Relaxed structures from a DFT study of the aqueous cleavage of the Si-N bond of Si(NH2)2(OH)-NH2 (a cluster model of silicon nitride) by HF2⁻; 3 further explicit waters

They can include metastable forms and fragments. Learned potentials proposed many of the starting structures.

The reactants' complex (2 F, 14 H, 3 N, 4 O and 1 Si atoms, charge -1, singlet), relaxed in B3LYP-D4 in a continuum of water:
24
pbc="F F F"
N 1.139 0.786 -2.11
Si 0.426 -0.601 -1.44
N 1.174 -0.623 0.233
O -1.169 -0.698 -1.18
N 0.861 -1.957 -2.352
F 0.94 1.627 1.561
F -2.485 1.016 0.041
O -0.687 3.008 -0.021
O -0.585 -2.048 2.059
O -1.342 0.544 2.377
H 1.164 1.656 -1.581
H 1.034 0.973 -3.106
H 1.117 0.319 0.742
H 2.166 -0.885 0.207
H 0.69 -1.3 0.858
H -0.222 -2.372 2.896
H 0.337 -2.827 -2.3
H -1.702 0.018 -0.678
H 1.811 -2.1 -2.684
H -0.017 2.567 0.559
H -0.911 -1.128 2.256
H -1.408 2.336 -0.065
H -1.86 0.709 1.546
H -0.473 0.98 2.183

The products' complex (2 F, 14 H, 3 N, 4 O and 1 Si atoms, charge -1, singlet), relaxed in B3LYP-D4 in a continuum of water:
24
pbc="F F F"
N 0.905 2.287 -0.79
Si -0.104 1.737 0.505
N -1.536 1.095 -0.236
O 0.605 0.728 1.492
N -0.694 -1.564 2.021
F 0.358 -2.918 0.024
F -0.579 3.078 1.35
O -0.934 -1.337 -1.632
O 1.019 0.274 -2.845
O 2.303 -1.101 0.362
H 1.882 2.449 -0.539
H 0.576 3.094 -1.322
H 1.013 0.976 -2.148
H -2.304 0.876 0.402
H -0.217 -0.614 1.887
H -0.48 -1.944 2.947
H -0.325 -2.209 1.262
H -1.923 1.636 -1.012
H -0.452 -1.952 -1.016
H -1.709 -1.464 1.933
H 0.364 -0.379 -2.505
H -1.163 -0.542 -1.088
H 1.744 -0.385 0.76
H 1.652 -1.823 0.189

An intermediate (2 F, 14 H, 3 N, 4 O and 1 Si atoms, charge -1, singlet), relaxed in B3LYP-D4 in a continuum of water:
24
pbc="F F F"
N 1.685 2.395 0.539
Si 1.35 0.71 0.422
N 1.337 -0.213 -1.065
O 0.834 -0.11 1.816
N -0.567 1.126 0.143
F 2.992 0.296 0.73
F -2.273 -1.143 -0.136
O -1.696 -1.132 2.454
O -0.093 -2.637 -0.561
O -2.175 -0.486 -2.666
H 2.64 2.737 0.583
H 1.025 3.131 0.308
H 2.251 -0.41 -1.47
H 0.702 0.073 -1.809
H 1.56 -0.534 2.295
H -0.947 1.651 0.936
H -0.728 1.702 -0.688
H -0.952 -2.184 -0.384
H -0.787 -0.779 2.339
H -2.017 -1.185 1.52
H -1.163 0.282 0.039
H 0.509 -1.869 -0.727
H -1.258 -0.676 -2.912
H -2.23 -0.746 -1.707

An intermediate (2 F, 14 H, 3 N, 4 O and 1 Si atoms, charge -1, singlet), relaxed in B3LYP-D4 in a continuum of water:
24
pbc="F F F"
N 0.541 -1.406 -0.647
Si 1.217 -0.742 0.822
N 1.485 0.985 -0.104
O 2.89 -0.762 1.045
N 0.209 0.083 1.988
F -0.761 2.256 -1.066
F 0.999 -2.251 1.626
O -2.186 1.075 0.78
O -1.667 0.651 -2.913
O -2.28 -1.232 -0.801
H 0.759 -0.964 -1.538
H 0.625 -2.416 -0.746
H 1.929 1.67 0.514
H 0.612 1.434 -0.47
H 3.2 -1.542 1.526
H 0.006 -0.436 2.841
H 0.451 1.041 2.237
H 2.121 0.881 -0.9
H -1.711 1.594 0.073
H -1.432 0.663 1.274
H -1.301 1.3 -2.25
H -1.972 -0.085 -2.343
H -1.296 -1.348 -0.721
H -2.438 -0.448 -0.226

An intermediate (2 F, 14 H, 3 N, 4 O and 1 Si atoms, charge -1, singlet), relaxed in B3LYP-D4 in a continuum of water:
24
pbc="F F F"
N 2.521 0.718 -1.581
Si 0.884 0.26 -1.409
N 0.964 0.758 0.535
O -0.458 1.198 -1.621
N 0.48 -1.455 -0.855
F 0.813 -0.286 -3.026
F -1.066 2.624 0.405
O -1.782 -1.466 0.44
O -2.898 0.873 1.201
O -0.186 -1.252 2.481
H 2.977 0.684 -2.488
H -2.527 -0.003 0.902
H 1.904 0.998 0.862
H 0.614 0.043 1.195
H -0.746 1.789 -0.864
H -0.513 -1.508 -0.349
H 0.46 -2.107 -1.644
H -0.879 -1.388 1.749
H 3.078 1.201 -0.885
H -2.311 -2.272 0.372
H -2.223 1.542 0.921
H 0.359 1.588 0.693
H -0.629 -0.713 3.152
H 1.161 -1.829 -0.185
